Computed properties of AgSc2AsSe2 (I-4m2)

This crystal was modelled from AgIn2AsSe2 (I-4m2; itself a constructed crystal) by replacing In by Sc.

Method
The geometry is from r2SCAN (VASP, 450 eV cutoff) under symmetry constraints. Values from the hybrid HSE06 (VASP), PBEsol (VASP) and the machine-learned potential PET-OMat-S follow a separate relaxation.

Computing times, on virtual CPUs of a shared Intel Xeon server
Method | k-points | One run
r2SCAN (VASP) | 6×6×6 | 2.7 min on 1 CPU
PBEsol (VASP) | 6×6×6 | 68 s on 1 CPU
MS0 (VASP) | 6×6×6 | 2.6 min on 1 CPU
r2SCANh (VASP) | 4×4×4 | 3.9 min on 16 CPUs
HSE06 (VASP) | 4×4×4 | 5.6 min on 16 CPUs
PET-OMat-S | n/a | under 1 s on 1 CPU
One run is the wall time to compute the 6-atom cell from scratch, at fixed geometry with those k-points, plus any analysis of its bands, orbitals and charges, which differs between methods. Semilocal runs correct the energies, forces and stresses of r2SCANh (VASP) and HSE06 (VASP) for a coarse k-mesh, and a single run's time leaves them out.

The HSE06 k-mesh is coarse, which can put its gap about 0.1 eV off.

Properties
Property | r2SCAN | HSE06 | PBEsol | PET-OMat-S
Band gap (eV) | 1.28 | 1.93 | 0.94 | n/a
Formation energy (eV/atom) | −1.131 | −1.147 | −0.887 | −0.945
Volume per atom (Å³) | 27.82 | 28.02 | 26.89 | 28.29
Bulk modulus (GPa) | 54 | n/a | 56 | 48
Harmonic-mean electron mass (m_e) | 1.150 | 1.028 | 1.081 | n/a
Harmonic-mean hole mass (m_e) | 0.96 | 0.99 | 0.86 | n/a
Long-wavelength refractive index | n/a | n/a | 2.84 | n/a
Shear modulus (GPa) | 8 | n/a | 6 | 6
Debye temperature from elasticity (K) | 156 | n/a | 137 | 135

In r2SCAN the gap is indirect; the valence edge is mainly Se p and Ag d; the conduction edge is mainly Sc d.

Stability
At 0 K, PBEsol finds a vibration that is very soft or unstable, though local-orbital WC in the program SIESTA finds no imaginary vibration at the zone centre.

Structure
The crystal is tetragonal (I-4m2). Its primitive cell in extended XYZ format, in Å:
6
Lattice="0 -4.323 0 -4.323 0 0 2.1615 -2.1615 -8.9309" pbc="T T T"
As 0 -2.161 -4.465
Se -2.161 -4.323 -7.389
Se -2.161 -4.323 -1.542
Ag 0 0 0
Sc -2.161 -2.161 -2.949
Sc 0 -4.323 -5.982

Sc has 2 As at 2.64 and 2 Se at 2.58 Å; Ag has 4 Se at 2.66 Å.